Relaxed structures from a DFT study of the etch step (*O)3Si(OH) + HF(g) → (*O)3SiF + H2O(g) (HF replacing OH, with a neighbouring group of the surface as the proton's relay) on amorphous SiO2 with 4.1 OH per nm²

They can include metastable forms and reference structures, such as a clean host or a free molecule. Learned potentials proposed many of the starting structures, and made any amorphous part.

A slab (FH13O60Si29), relaxed in r2SCAN+rVV10 with the first 34 atoms held:
103
Lattice="12.0481 0 0 -0.1842 12.0409 0 0 0 25" pbc="T T F"
H 6.495 8.504 6
H 1.397 2.37 6.221
H 5.891 4.253 6.189
H 11.44 11.547 6.235
O 0.269 11.591 6.618
O 0.771 2.226 6.933
O 8.161 3.645 7.092
H 10.633 4.226 7.212
Si 6.606 3.958 7.436
Si 6.571 8.685 7.449
Si 0.771 0.764 7.654
O 7.192 10.182 7.744
H 2.94 4.14 7.884
Si 9.444 3.98 8.027
O 5.941 2.668 8.148
O 7.549 7.546 8.092
O 5.076 8.57 8.086
O 2.237 0.405 8.21
O 6.488 5.182 8.481
O 9.145 0.083 8.704
O 11.695 0.874 8.784
O 9.067 5.368 8.81
O 3.884 10.753 8.875
O 9.703 2.679 8.951
Si 7.654 6.183 8.968
Si 7.948 10.878 9.001
Si 3.326 0.06 9.347
Si 10.2 1.178 9.301
Si 4.285 9.267 9.312
O 8.806 9.659 9.647
O 2.968 8.441 9.835
O 6.863 11.426 10.101
O 5.329 9.28 10.562
O 2.308 11.819 10.685
Si 3.01 4.293 9.33
O 3.004 5.889 9.455
O 4.473 1.164 9.661
Si 5.363 2.517 9.671
O 4.384 3.751 9.986
O 1.807 3.578 10.151
O 7.329 6.419 10.538
Si 2.846 7.017 10.569
O 6.518 2.627 10.829
O 10.33 1.085 10.903
Si 9.204 9.477 11.213
O 1.405 6.788 11.273
O 11.73 3.254 11.544
O 10.692 9.993 11.487
O 4.139 7.02 11.565
Si 1.298 3.304 11.67
O 9.001 7.969 11.725
Si 7.1 11.484 11.701
O 9.039 3.174 11.771
Si 10.45 2.353 11.914
Si 4.954 8.396 11.906
Si 7.607 2.439 12.02
Si 7.655 7.091 11.966
Si 2.011 0.278 12.144
O 7.931 0.86 12.076
O 8.192 10.374 12.102
O 1.955 1.91 12.219
O 0.33 11.786 12.369
O 6.404 8.002 12.483
O 1.687 4.571 12.63
Si 1.164 6.117 12.739
O 5.844 11.285 12.698
O 3.953 9.242 12.845
Si 11.443 10.557 12.801
O 7.943 6.067 13.178
O 11.696 6.167 13.316
O 0.251 9.307 13.344
O 2.756 11.606 13.271
O 10.704 1.812 13.404
O 7.178 2.773 13.558
O 1.963 7.156 13.714
O 10.377 11.191 13.879
Si 3.352 10.253 13.958
Si 5.935 11.258 14.346
Si 1.159 8.426 14.37
H 8.02 10.452 14.436
Si 10.348 0.669 14.475
Si 8.201 6.488 14.741
O 7.154 10.292 14.832
O 6.225 0.724 14.886
O 8.789 0.908 14.86
Si 7.425 1.792 14.853
Si 11.257 6.484 14.877
O 9.727 6.989 14.907
O 2.271 9.478 14.889
O 4.57 10.658 14.928
H 7.117 8.487 15.08
O 7.153 7.546 15.315
O 0.125 7.747 15.411
H 7.409 4.468 15.588
O 11.315 0.906 15.743
O 8.091 5.153 15.669
O 11.551 5.153 15.714
O 7.324 2.718 16.175
H 11.427 0.218 16.4
H 10.994 4.786 16.414
H 8.985 4.601 16.677
H 8.074 2.749 16.782
F 9.565 4.082 17.278

A slab (FH11O59Si29), relaxed in r2SCAN+rVV10 with the first 34 atoms held:
100
Lattice="12.0481 0 0 -0.1842 12.0409 0 0 0 25" pbc="T T F"
H 6.495 8.504 6
H 1.397 2.37 6.221
H 5.891 4.253 6.189
H 11.44 11.547 6.235
O 0.269 11.591 6.618
O 0.771 2.226 6.933
O 8.161 3.645 7.092
H 10.633 4.226 7.212
Si 6.606 3.958 7.436
Si 6.571 8.685 7.449
Si 0.771 0.764 7.654
O 7.192 10.182 7.744
H 2.94 4.14 7.884
Si 9.444 3.98 8.027
O 5.941 2.668 8.148
O 7.549 7.546 8.092
O 5.076 8.57 8.086
O 2.237 0.405 8.21
O 6.488 5.182 8.481
O 9.145 0.083 8.704
O 11.695 0.874 8.784
O 9.067 5.368 8.81
O 3.884 10.753 8.875
O 9.703 2.679 8.951
Si 7.654 6.183 8.968
Si 7.948 10.878 9.001
Si 3.326 0.06 9.347
Si 10.2 1.178 9.301
Si 4.285 9.267 9.312
O 8.806 9.659 9.647
O 2.968 8.441 9.835
O 6.863 11.426 10.101
O 5.329 9.28 10.562
O 2.308 11.819 10.685
Si 3.003 4.288 9.332
O 2.984 5.884 9.464
O 4.475 1.166 9.664
Si 5.368 2.52 9.68
O 4.381 3.751 9.985
O 1.801 3.568 10.154
O 7.312 6.451 10.521
Si 2.849 7.018 10.575
O 10.319 1.075 10.903
O 6.504 2.642 10.866
Si 9.226 9.488 11.204
O 1.413 6.789 11.299
O 10.722 9.988 11.462
O 11.727 3.229 11.567
O 4.149 7.016 11.56
Si 1.297 3.284 11.672
O 9.018 7.979 11.708
Si 7.102 11.466 11.707
O 9.035 3.16 11.799
Si 10.441 2.328 11.931
Si 7.659 7.123 11.939
Si 4.955 8.398 11.907
O 7.898 0.855 12.086
Si 7.598 2.431 12.057
O 8.227 10.39 12.095
Si 2.026 0.268 12.151
O 1.965 1.9 12.228
O 0.35 11.77 12.375
O 6.41 8.02 12.486
O 1.687 4.55 12.636
O 5.865 11.22 12.717
Si 1.171 6.095 12.751
O 3.928 9.224 12.835
Si 11.469 10.531 12.787
O 7.959 6.063 13.101
O 11.693 6.11 13.333
O 0.272 9.262 13.304
O 2.776 11.6 13.276
O 10.691 1.771 13.415
O 7.222 2.751 13.626
O 1.952 7.118 13.753
O 10.413 11.143 13.874
Si 3.353 10.237 13.96
Si 1.159 8.415 14.37
Si 5.955 11.19 14.369
Si 10.346 0.603 14.479
H 7.672 4.292 14.622
H 8.045 10.437 14.616
Si 8.175 6.356 14.699
O 8.782 0.803 14.826
O 6.237 0.657 14.9
Si 7.439 1.723 14.928
Si 11.232 6.507 14.857
O 9.689 6.905 14.912
O 2.263 9.467 14.889
O 7.147 10.201 14.873
O 4.576 10.6 14.933
H 7.143 8.332 15.195
O 7.987 4.876 15.334
O 7.131 7.374 15.353
O 0.093 7.749 15.4
O 11.306 0.699 15.769
F 11.489 5.253 15.777
H 11.308 1.5 16.296
O 7.389 2.519 16.309
H 7.622 3.459 16.347

A slab (FH11O59Si29), relaxed in r2SCAN+rVV10 with the first 34 atoms held:
100
Lattice="12.0481 0 0 -0.1842 12.0409 0 0 0 25" pbc="T T F"
H 6.495 8.504 6
H 1.397 2.37 6.221
H 5.891 4.253 6.189
H 11.44 11.547 6.235
O 0.269 11.591 6.618
O 0.771 2.226 6.933
O 8.161 3.645 7.092
H 10.633 4.226 7.212
Si 6.606 3.958 7.436
Si 6.571 8.685 7.449
Si 0.771 0.764 7.654
O 7.192 10.182 7.744
H 2.94 4.14 7.884
Si 9.444 3.98 8.027
O 5.941 2.668 8.148
O 7.549 7.546 8.092
O 5.076 8.57 8.086
O 2.237 0.405 8.21
O 6.488 5.182 8.481
O 9.145 0.083 8.704
O 11.695 0.874 8.784
O 9.067 5.368 8.81
O 3.884 10.753 8.875
O 9.703 2.679 8.951
Si 7.654 6.183 8.968
Si 7.948 10.878 9.001
Si 3.326 0.06 9.347
Si 10.2 1.178 9.301
Si 4.285 9.267 9.312
O 8.806 9.659 9.647
O 2.968 8.441 9.835
O 6.863 11.426 10.101
O 5.329 9.28 10.562
O 2.308 11.819 10.685
Si 3.015 4.295 9.329
O 3.013 5.891 9.455
O 4.471 1.164 9.66
Si 5.364 2.515 9.668
O 4.386 3.749 9.988
O 1.809 3.589 10.153
O 7.318 6.433 10.53
Si 2.852 7.018 10.57
O 6.523 2.615 10.816
O 10.334 1.092 10.903
Si 9.199 9.47 11.214
O 1.409 6.783 11.275
O 11.729 3.267 11.539
O 10.678 10.009 11.497
O 4.138 7.023 11.571
Si 1.298 3.308 11.667
O 9.003 7.961 11.721
Si 7.101 11.482 11.702
O 9.034 3.175 11.773
Si 10.449 2.363 11.912
Si 4.964 8.395 11.91
Si 7.605 2.434 12.013
Si 7.66 7.076 11.968
Si 2.009 0.282 12.142
O 7.94 0.855 12.075
O 8.179 10.36 12.106
O 1.955 1.916 12.218
O 0.326 11.8 12.369
O 6.41 7.992 12.496
O 1.688 4.57 12.64
Si 1.169 6.118 12.741
O 5.851 11.286 12.709
O 3.961 9.245 12.847
Si 11.42 10.589 12.81
O 7.949 6.012 13.132
O 11.698 6.138 13.325
O 0.229 9.332 13.35
O 2.76 11.613 13.266
O 10.713 1.832 13.402
O 7.128 2.764 13.533
O 1.944 7.175 13.715
O 10.352 11.236 13.873
Si 3.356 10.262 13.953
Si 1.15 8.457 14.364
H 7.973 10.26 14.351
Si 5.952 11.215 14.355
Si 10.324 0.702 14.486
Si 8.248 6.294 14.725
Si 7.372 1.821 14.844
Si 11.21 6.574 14.831
O 9.693 7.061 14.789
O 7.137 10.213 14.831
O 6.248 0.674 14.924
O 8.786 1.028 14.886
O 2.271 9.49 14.883
O 4.565 10.656 14.936
H 7.008 8.138 15.181
O 7.104 7.203 15.403
O 0.109 7.777 15.404
O 8.48 4.924 15.508
O 11.295 0.769 15.772
F 11.414 5.329 15.774
H 7.79 4.343 15.86
O 7.163 2.767 16.152
H 11.34 1.593 16.263
H 6.626 2.414 16.863

A slab (FH11O59Si29), relaxed in r2SCAN+rVV10 with the first 34 atoms held:
100
Lattice="12.0481 0 0 -0.1842 12.0409 0 0 0 25" pbc="T T F"
H 6.495 8.504 6
H 1.397 2.37 6.221
H 5.891 4.253 6.189
H 11.44 11.547 6.235
O 0.269 11.591 6.618
O 0.771 2.226 6.933
O 8.161 3.645 7.092
H 10.633 4.226 7.212
Si 6.606 3.958 7.436
Si 6.571 8.685 7.449
Si 0.771 0.764 7.654
O 7.192 10.182 7.744
H 2.94 4.14 7.884
Si 9.444 3.98 8.027
O 5.941 2.668 8.148
O 7.549 7.546 8.092
O 5.076 8.57 8.086
O 2.237 0.405 8.21
O 6.488 5.182 8.481
O 9.145 0.083 8.704
O 11.695 0.874 8.784
O 9.067 5.368 8.81
O 3.884 10.753 8.875
O 9.703 2.679 8.951
Si 7.654 6.183 8.968
Si 7.948 10.878 9.001
Si 3.326 0.06 9.347
Si 10.2 1.178 9.301
Si 4.285 9.267 9.312
O 8.806 9.659 9.647
O 2.968 8.441 9.835
O 6.863 11.426 10.101
O 5.329 9.28 10.562
O 2.308 11.819 10.685
Si 3.012 4.295 9.331
O 3.003 5.891 9.464
O 4.47 1.166 9.66
Si 5.366 2.516 9.67
O 4.384 3.749 9.986
O 1.806 3.592 10.159
O 7.322 6.417 10.537
Si 2.849 7.021 10.575
O 6.529 2.626 10.81
O 10.349 1.09 10.902
Si 9.203 9.473 11.213
O 1.408 6.791 11.291
O 10.694 9.984 11.491
O 11.729 3.27 11.556
O 4.134 7.029 11.577
Si 1.297 3.308 11.673
O 9.002 7.96 11.715
Si 7.111 11.489 11.705
O 9.045 3.179 11.772
Si 10.452 2.355 11.918
Si 4.958 8.404 11.911
O 7.959 0.864 12.041
Si 7.61 2.438 12.01
Si 7.653 7.088 11.963
Si 2.016 0.282 12.143
O 8.19 10.366 12.1
O 1.952 1.915 12.219
O 0.341 11.78 12.371
O 6.406 8.002 12.488
O 1.687 4.571 12.649
O 5.869 11.312 12.725
Si 1.182 6.119 12.755
O 3.962 9.258 12.846
Si 11.436 10.566 12.802
O 7.936 6.062 13.177
O 0.244 9.307 13.349
O 2.775 11.628 13.268
O 10.718 1.814 13.407
O 11.71 6.141 13.358
O 7.141 2.77 13.523
O 1.963 7.168 13.731
O 10.368 11.205 13.864
Si 3.379 10.283 13.957
Si 1.186 8.464 14.37
Si 5.963 11.28 14.377
Si 10.311 0.669 14.475
H 8.044 10.46 14.558
Si 8.227 6.499 14.724
O 8.761 0.947 14.823
Si 11.201 6.652 14.822
O 9.703 7.204 14.759
O 6.237 0.734 14.938
Si 7.395 1.855 14.87
O 2.292 9.507 14.886
O 7.148 10.274 14.865
O 4.587 10.672 14.936
H 7.053 8.402 15.137
O 7.119 7.458 15.358
O 0.149 7.784 15.426
O 8.32 5.141 15.624
O 11.26 0.725 15.779
F 11.211 5.406 15.809
H 7.5 3.711 16.045
O 7.329 2.761 16.181
H 9.117 5.06 16.156
H 11.187 1.464 16.383

A slab (FH11O59Si29), relaxed in r2SCAN+rVV10 with the first 34 atoms held:
100
Lattice="12.0481 0 0 -0.1842 12.0409 0 0 0 25" pbc="T T F"
H 6.495 8.504 6
H 1.397 2.37 6.221
H 5.891 4.253 6.189
H 11.44 11.547 6.235
O 0.269 11.591 6.618
O 0.771 2.226 6.933
O 8.161 3.645 7.092
H 10.633 4.226 7.212
Si 6.606 3.958 7.436
Si 6.571 8.685 7.449
Si 0.771 0.764 7.654
O 7.192 10.182 7.744
H 2.94 4.14 7.884
Si 9.444 3.98 8.027
O 5.941 2.668 8.148
O 7.549 7.546 8.092
O 5.076 8.57 8.086
O 2.237 0.405 8.21
O 6.488 5.182 8.481
O 9.145 0.083 8.704
O 11.695 0.874 8.784
O 9.067 5.368 8.81
O 3.884 10.753 8.875
O 9.703 2.679 8.951
Si 7.654 6.183 8.968
Si 7.948 10.878 9.001
Si 3.326 0.06 9.347
Si 10.2 1.178 9.301
Si 4.285 9.267 9.312
O 8.806 9.659 9.647
O 2.968 8.441 9.835
O 6.863 11.426 10.101
O 5.329 9.28 10.562
O 2.308 11.819 10.685
Si 3.012 4.296 9.331
O 3.003 5.892 9.463
O 4.47 1.166 9.66
Si 5.364 2.517 9.668
O 4.384 3.751 9.986
O 1.807 3.592 10.158
O 7.331 6.408 10.544
Si 2.845 7.022 10.575
O 6.53 2.631 10.803
O 10.352 1.092 10.901
Si 9.199 9.475 11.216
O 1.404 6.791 11.289
O 10.689 9.986 11.496
O 11.732 3.273 11.553
O 4.13 7.031 11.579
Si 1.299 3.31 11.673
O 8.999 7.962 11.721
Si 7.111 11.496 11.703
O 9.05 3.186 11.759
Si 10.454 2.36 11.913
Si 4.957 8.403 11.91
O 7.966 0.87 12.028
Si 7.617 2.443 11.996
Si 7.653 7.085 11.969
Si 2.014 0.284 12.142
O 8.184 10.368 12.101
O 1.954 1.917 12.219
O 0.337 11.785 12.367
O 6.404 8 12.482
O 1.688 4.574 12.648
O 5.866 11.336 12.724
Si 1.177 6.121 12.755
O 3.969 9.262 12.849
Si 11.439 10.568 12.803
O 7.931 6.079 13.207
O 0.253 9.313 13.347
O 2.77 11.627 13.268
O 10.713 1.821 13.404
O 11.706 6.146 13.356
O 7.15 2.779 13.508
O 1.964 7.169 13.728
O 10.377 11.207 13.87
Si 3.379 10.284 13.958
Si 1.186 8.463 14.371
Si 5.952 11.313 14.375
Si 10.31 0.673 14.469
H 8.051 10.552 14.574
Si 8.204 6.576 14.739
O 8.748 0.922 14.795
Si 11.208 6.635 14.836
O 9.712 7.198 14.786
O 6.22 0.769 14.937
Si 7.405 1.862 14.853
O 2.298 9.503 14.888
O 7.159 10.331 14.867
O 4.586 10.687 14.935
H 7.125 8.564 15.115
O 7.149 7.615 15.332
O 0.151 7.785 15.425
O 8.18 5.252 15.698
O 11.243 0.749 15.783
F 11.263 5.393 15.811
H 7.548 3.733 15.966
O 7.389 2.788 16.15
H 11.203 1.53 16.336
H 8.459 5.434 16.601

A slab (FH11O59Si29), relaxed in r2SCAN+rVV10 with the first 34 atoms held:
100
Lattice="12.0481 0 0 -0.1842 12.0409 0 0 0 25" pbc="T T F"
H 6.495 8.504 6
H 1.397 2.37 6.221
H 5.891 4.253 6.189
H 11.44 11.547 6.236
O 0.269 11.59 6.618
O 0.771 2.226 6.933
O 8.161 3.645 7.092
H 10.634 4.226 7.212
Si 6.606 3.958 7.436
Si 6.571 8.685 7.449
Si 0.771 0.764 7.654
O 7.192 10.182 7.744
H 2.94 4.14 7.884
Si 9.444 3.98 8.027
O 5.941 2.668 8.148
O 7.549 7.546 8.092
O 5.076 8.57 8.086
O 2.237 0.405 8.21
O 6.488 5.182 8.481
O 9.145 0.083 8.704
O 11.695 0.874 8.784
O 9.067 5.368 8.81
O 3.884 10.753 8.875
O 9.703 2.679 8.951
Si 7.654 6.183 8.968
Si 7.948 10.878 9
Si 3.326 0.06 9.346
Si 10.2 1.178 9.301
Si 4.285 9.267 9.312
O 8.806 9.659 9.647
O 2.968 8.441 9.835
O 6.863 11.426 10.101
O 5.329 9.28 10.562
O 2.308 11.819 10.685
Si 3.013 4.295 9.331
O 3.005 5.891 9.462
O 4.471 1.165 9.66
Si 5.366 2.516 9.671
O 4.384 3.749 9.986
O 1.806 3.594 10.158
O 7.322 6.42 10.537
Si 2.85 7.021 10.574
O 6.528 2.626 10.813
O 10.35 1.092 10.901
Si 9.2 9.474 11.214
O 1.409 6.791 11.289
O 10.688 9.992 11.494
O 11.73 3.273 11.552
O 4.135 7.028 11.577
Si 1.297 3.309 11.672
O 9.002 7.961 11.717
Si 7.109 11.489 11.704
O 9.045 3.179 11.775
Si 10.453 2.358 11.916
Si 4.959 8.403 11.91
O 7.961 0.862 12.037
Si 7.611 2.436 12.012
Si 7.654 7.087 11.964
Si 2.014 0.284 12.142
O 8.185 10.364 12.102
O 1.953 1.916 12.217
O 0.337 11.786 12.371
O 6.406 8 12.49
O 1.687 4.572 12.648
O 5.867 11.313 12.725
Si 1.181 6.119 12.753
O 3.961 9.256 12.846
Si 11.433 10.574 12.805
O 7.938 6.055 13.172
O 0.243 9.313 13.347
O 2.772 11.627 13.267
O 10.725 1.817 13.403
O 11.708 6.146 13.352
O 7.144 2.759 13.528
O 1.961 7.171 13.729
O 10.37 11.211 13.875
Si 3.376 10.282 13.955
Si 1.183 8.466 14.365
Si 5.959 11.273 14.376
Si 10.31 0.689 14.474
H 8.027 10.427 14.508
Si 8.232 6.474 14.725
O 8.75 0.917 14.814
Si 11.2 6.652 14.819
O 9.699 7.199 14.758
O 6.231 0.725 14.943
Si 7.394 1.842 14.874
O 2.288 9.508 14.885
O 7.143 10.261 14.857
O 4.583 10.668 14.936
H 7.034 8.358 15.136
O 7.115 7.42 15.368
O 0.143 7.791 15.421
O 8.34 5.113 15.615
O 11.265 0.925 15.755
F 11.216 5.407 15.804
H 7.513 3.69 16.062
H 9.179 4.979 16.068
O 7.328 2.742 16.188
H 11.073 0.484 16.583

A slab (FH11O59Si29), relaxed in r2SCAN+rVV10 with the first 34 atoms held:
100
Lattice="12.0481 0 0 -0.1842 12.0409 0 0 0 25" pbc="T T F"
H 6.495 8.504 6
H 1.397 2.37 6.221
H 5.891 4.253 6.189
H 11.44 11.547 6.235
O 0.269 11.591 6.618
O 0.771 2.226 6.933
O 8.161 3.645 7.092
H 10.633 4.226 7.212
Si 6.606 3.958 7.436
Si 6.571 8.685 7.449
Si 0.771 0.764 7.654
O 7.192 10.182 7.744
H 2.94 4.14 7.884
Si 9.444 3.98 8.027
O 5.941 2.668 8.148
O 7.549 7.546 8.092
O 5.076 8.57 8.086
O 2.237 0.405 8.21
O 6.488 5.182 8.481
O 9.145 0.083 8.704
O 11.695 0.874 8.784
O 9.067 5.368 8.81
O 3.884 10.753 8.875
O 9.703 2.679 8.951
Si 7.654 6.183 8.968
Si 7.948 10.878 9.001
Si 3.326 0.06 9.347
Si 10.2 1.178 9.301
Si 4.285 9.267 9.312
O 8.806 9.659 9.647
O 2.968 8.441 9.835
O 6.863 11.426 10.101
O 5.329 9.28 10.562
O 2.308 11.819 10.685
Si 3.008 4.295 9.33
O 2.998 5.89 9.468
O 4.471 1.167 9.662
Si 5.363 2.52 9.669
O 4.38 3.751 9.985
O 1.804 3.582 10.151
O 7.337 6.413 10.544
Si 2.844 7.023 10.577
O 6.526 2.648 10.809
O 10.358 1.091 10.9
Si 9.194 9.48 11.217
O 1.403 6.793 11.291
O 10.689 9.985 11.483
O 11.739 3.266 11.566
O 4.126 7.034 11.583
O 9.059 3.193 11.748
Si 1.306 3.303 11.67
O 9.002 7.968 11.732
Si 7.11 11.502 11.707
Si 10.455 2.357 11.913
Si 4.957 8.406 11.911
O 7.973 0.879 11.998
Si 7.626 2.45 11.988
Si 7.656 7.09 11.972
Si 2.01 0.282 12.138
O 8.181 10.374 12.101
O 1.962 1.913 12.221
O 0.329 11.789 12.339
O 6.404 8.003 12.479
O 1.705 4.566 12.637
Si 1.176 6.106 12.748
O 5.868 11.372 12.741
Si 11.461 10.552 12.781
O 3.979 9.266 12.861
O 7.927 6.085 13.208
O 11.701 6.115 13.339
O 0.289 9.299 13.301
O 2.744 11.613 13.271
O 10.693 1.812 13.408
O 7.192 2.771 13.516
O 1.956 7.141 13.741
O 10.431 11.175 13.882
Si 3.361 10.277 13.964
Si 1.171 8.441 14.361
Si 5.923 11.363 14.394
Si 10.322 0.637 14.454
O 8.734 0.795 14.728
Si 7.468 1.839 14.844
Si 8.128 6.548 14.765
Si 11.252 6.515 14.863
O 9.705 6.872 14.938
O 2.287 9.477 14.89
O 7.131 10.397 14.913
O 4.555 10.727 14.938
H 8.008 10.796 14.867
O 6.215 0.82 14.965
H 7.227 8.691 15.04
O 7.209 7.745 15.278
O 0.099 7.776 15.39
O 11.211 0.759 15.794
O 7.696 5.319 15.758
F 11.542 5.273 15.792
H 7.723 3.709 15.995
O 7.666 2.741 16.141
H 11.15 1.56 16.318
H 7.093 5.626 16.442
